Relaxed surfaces of Co2PAs (P21/m)

Miller indices refer to the conventional cell with roughly a = 5.2 Å, b = 3.4 Å, c = 5.7 Å, beta = 90.2°. A slab's termination, or an adsorbate's site, needn't be the most stable one. Unless it was free, the lattice is the bulk crystal's, which may come from another functional.

A (001) slab (4 As, 8 Co and 4 P atoms), relaxed in r2SCAN:
16
Lattice="3.3552 0 0 0 5.1004 0 0 0 24.5194" pbc="T T F"
As 2.516 1.538 6.991
Co 0.839 5.093 8.008
Co 0.839 2.495 8.363
P 2.516 3.946 8.779
P 0.839 0.998 9.893
Co 2.516 2.541 10.485
Co 2.516 0.038 11.011
As 0.839 3.583 11.749
As 2.516 1.517 12.771
Co 0.839 5.062 13.508
Co 0.839 2.559 14.034
P 2.516 4.103 14.627
P 0.839 1.155 15.741
Co 2.516 2.605 16.156
Co 2.516 0.007 16.511
As 0.839 3.562 17.528

A (011) slab (8 As, 16 Co and 8 P atoms, net moment 1.9 μB), relaxed in r2SCAN:
32
Lattice="5.1004 0 0 -0.0139 6.6537 0 0 0 24.6612" pbc="T T F"
As 3.509 0.776 6.975
P 4.111 4.094 7.198
Co 2.542 5.413 8.025
Co 5.023 2.233 8.089
Co 2.596 2.788 8.233
Co 5.009 5.956 8.158
As 1.563 0.777 8.81
P 0.95 4.093 8.845
P 4.007 2.472 9.962
As 3.593 5.791 9.973
Co 5.07 0.702 10.822
Co 2.525 3.838 10.764
Co 0.02 4.25 10.943
Co 2.546 1.124 11.055
P 1 2.446 11.839
As 1.49 5.804 11.837
P 4.087 0.824 12.822
As 3.582 4.119 12.824
Co 2.54 2.145 13.606
Co 5.053 5.673 13.718
Co 0.016 2.568 13.84
Co 2.548 6.085 13.897
P 1.08 0.798 14.7
As 1.48 4.133 14.688
P 4.123 5.831 15.816
As 3.523 2.493 15.851
Co 2.49 0.482 16.428
Co 0.064 3.967 16.503
Co 0.063 1.037 16.572
Co 2.53 4.511 16.636
P 0.962 5.829 17.464
As 1.577 2.493 17.686

A (101) slab (6 As, 12 Co and 6 P atoms, net moment 1.8 μB), relaxed in r2SCAN:
24
Lattice="3.3552 0 0 0 7.6923 0 0 0 24.5667" pbc="T T F"
As 0.839 6.983 7.001
P 0.839 2.473 7.579
Co 2.516 0.933 7.766
Co 0.839 4.659 7.925
Co 2.516 3.003 9.242
P 2.516 5.207 9.219
Co 0.839 6.752 9.361
As 2.516 0.651 9.961
As 0.839 2.755 10.83
P 0.839 5.879 11.433
Co 2.516 4.377 11.455
Co 0.839 0.368 11.609
Co 2.516 6.414 12.958
P 2.516 0.903 13.133
Co 0.839 2.405 13.112
As 2.516 4.027 13.737
As 0.839 6.131 14.606
Co 2.516 0.03 15.206
P 0.839 1.575 15.348
Co 0.839 3.78 15.325
Co 2.516 2.123 16.641
Co 0.839 5.849 16.801
P 2.516 4.309 16.988
As 2.516 7.491 17.566

A (10-1) slab (6 As, 12 Co and 6 P atoms, net moment 2.8 μB), relaxed in r2SCAN:
24
Lattice="3.3552 0 0 0 7.6738 0 0 0 24.5654" pbc="T T F"
P 0.839 4.46 7.132
As 0.839 1.425 7.372
Co 0.839 6.728 7.686
Co 2.516 3.091 7.855
As 2.516 6.319 9.188
Co 0.839 4.612 9.318
Co 2.516 0.974 9.362
P 2.516 3.145 9.969
P 0.839 1.122 10.807
As 0.839 5.682 11.445
Co 0.839 3.334 11.477
Co 2.516 7.342 11.578
Co 0.839 1.244 12.987
As 2.516 2.904 13.12
Co 2.516 5.252 13.089
P 2.516 7.464 13.758
P 0.839 5.441 14.597
Co 2.516 3.974 15.248
Co 0.839 7.612 15.204
As 0.839 2.267 15.377
Co 0.839 5.494 16.711
Co 2.516 1.858 16.879
As 2.516 7.161 17.193
P 2.516 4.126 17.433
